Relaxed crystal structures

AuTeI (P21/c), relaxed in r2SCAN+D4:
{"group": "P2_1/c", "cell": {"a": 7.401, "b": 7.736, "c": 7.304, "beta": 105.88}, "sites": [["Au", "4e", 0.0349, 0.1365, 0.2673], ["Te", "4e", 0.1702, 0.6359, 0.9867], ["I", "4e", 0.3205, 0.086, 0.1092]]}

Au3I5 (I4/m), relaxed in r2SCAN+D4:
{"group": "I4/m", "cell": {"a": 8.65, "c": 7.561}, "sites": [["Au", "2a", 0, 0, 0], ["Au", "4c", 0, 0.5, 0], ["I", "8h", 0.2586, 0.1744, 0], ["I", "2b", 0, 0, 0.5]]}

PtAu2I4 (I4/m), relaxed in r2SCAN+D4:
{"group": "I4/m", "cell": {"a": 8.463, "c": 7.806}, "sites": [["Pt", "2a", 0, 0, 0], ["Au", "4c", 0, 0.5, 0], ["I", "8h", 0.2526, 0.177, 0]]}

LiAuI4 (P21/m), relaxed in r2SCAN+D4:
{"group": "P2_1/m", "cell": {"a": 7.493, "b": 7.633, "c": 7.466, "beta": 89.16}, "sites": [["Au", "2e", 0.0987, 0.25, 0.1201], ["Li", "2e", 0.5992, 0.25, 0.6262], ["I", "2e", 0.4104, 0.25, 0.2923], ["I", "2e", 0.923, 0.25, 0.4336], ["I", "2e", 0.7886, 0.25, 0.9502], ["I", "2e", 0.2687, 0.25, 0.8024]]}

Au2TeS (Pmn21), relaxed in r2SCAN+D4:
{"group": "Pmn2_1", "cell": {"a": 3.724, "b": 6.315, "c": 8.857}, "sites": [["Te", "2a", 0, 0.9237, 0.152], ["S", "2a", 0, 0.5762, 0.8569], ["Au", "2a", 0, 0.2664, 0.997], ["Au", "2a", 0, 0.2676, 0.493]]}

Li2TeI4 (Cmcm), relaxed in r2SCAN+D4:
{"group": "Cmcm", "cell": {"a": 11.483, "b": 11.704, "c": 7.87}, "sites": [["Te", "4c", 0, 0.0924, 0.25], ["Li", "8g", 0.248, 0.3544, 0.25], ["I", "4c", 0, 0.3477, 0.25], ["I", "4c", 0, 0.8409, 0.25], ["I", "8g", 0.2575, 0.1027, 0.25]]}

Li2PtI4 (Cmcm), relaxed in r2SCAN+D4:
{"group": "Cmcm", "cell": {"a": 11.135, "b": 11.458, "c": 7.072}, "sites": [["Pt", "4c", 0, 0.128, 0.25], ["Li", "8g", 0.2507, 0.3767, 0.25], ["I", "4c", 0, 0.3579, 0.25], ["I", "4c", 0, 0.8982, 0.25], ["I", "8g", 0.2366, 0.1271, 0.25]]}

AuS2I (Pnnm), relaxed in r2SCAN+D4:
{"group": "Pnnm", "cell": {"a": 8.965, "b": 6.784, "c": 3.623}, "sites": [["I", "2a", 0, 0, 0], ["Au", "2d", 0, 0.5, 0.5], ["S", "4g", 0.1287, 0.3483, 0]]}

AuI2 (C2/m), relaxed in r2SCAN+D4:
{"group": "C2/m", "cell": {"a": 5.712, "b": 6.52, "c": 12.179, "beta": 100.37}, "sites": [["Au", "2a", 0, 0, 0], ["Au", "2b", 0, 0.5, 0], ["I", "4i", 0.3216, 0, 0.1843], ["I", "4i", 0.8331, 0, 0.4065]]}
